Computed properties of Hf8Ru3Au (P4/mmm)

This crystal was derived from Ti8Ru3Pd (P4/mmm; itself a constructed crystal) by replacing Ti by Hf, then replacing Pd by Au.

We optimised the atoms and lattice with plane-wave r2SCAN in our DFT code, keeping the symmetry. For comparison we relaxed it with the hybrid HSE06 (our DFT code), PBEsol (our DFT code) and the machine-learned potential PET-OMat-S.

Computing times, on virtual CPUs of a shared AMD EPYC server
Method | k-points | One run
r2SCAN (our DFT code) | 9×9×2 | 92 s on 1 CPU
r2SCAN (VASP) | 9×9×2 | not given
PBEsol (our DFT code) | 9×9×2 | 72 s on 1 CPU
r2SCAN (our DFT code, second run) | 9×9×2 | 65 s on 1 CPU
MS0 (VASP) | 9×9×2 | not given
HSE06 (our DFT code) | 9×9×2 | 76 s on 12 CPUs
PET-OMat-S | n/a | under 1 s on 1 CPU
One run is the wall time to compute the 12-atom cell from scratch, at fixed geometry with those k-points, plus any analysis of its bands, orbitals and charges, which differs between methods.

HSE06 tends to make a metal's bands too wide and its moments too large, so a GGA is often nearer to measurement. The density of states is a broadened average over interpolated bands, and can be 20% or more from the value at the Fermi level itself.

The crystal is tetragonal (P4/mmm). Its primitive cell in extended XYZ format, in Å:
12
Lattice="3.2365 0 0 0 3.2365 0 0 0 21.6865" pbc="T T T"
Hf 0 0 3.664
Hf 0 0 18.022
Hf 0 0 6.886
Hf 0 0 14.801
Hf 1.618 1.618 1.604
Hf 1.618 1.618 20.083
Hf 1.618 1.618 8.94
Hf 1.618 1.618 12.747
Ru 0 0 0
Ru 1.618 1.618 5.253
Ru 1.618 1.618 16.434
Au 0 0 10.843

At 0 K, PBEsol finds no imaginary vibration at the zone centre.

Formation energy (eV/atom): r2SCAN gives −0.493, HSE06 gives −0.542, PBEsol gives −0.450, PET-OMat-S gives −0.465
Volume per atom (Å³): r2SCAN gives 18.93, HSE06 gives 19.07, PBEsol gives 18.46, PET-OMat-S gives 19.11
Bulk modulus (GPa): r2SCAN gives 152, HSE06 gives 152, PBEsol gives 158, PET-OMat-S gives 144
Density of states within 0.4 eV of E_F (states/eV per atom): r2SCAN gives 0.79, HSE06 gives 0.61, PBEsol gives 0.84
Shear modulus (GPa): r2SCAN gives 78, HSE06 gives 85, PBEsol gives 76, PET-OMat-S gives 63
Debye temperature from elasticity (K): r2SCAN gives 293, HSE06 gives 305, PBEsol gives 289, PET-OMat-S gives 265

It has no band gap in r2SCAN. It has none in HSE06 either.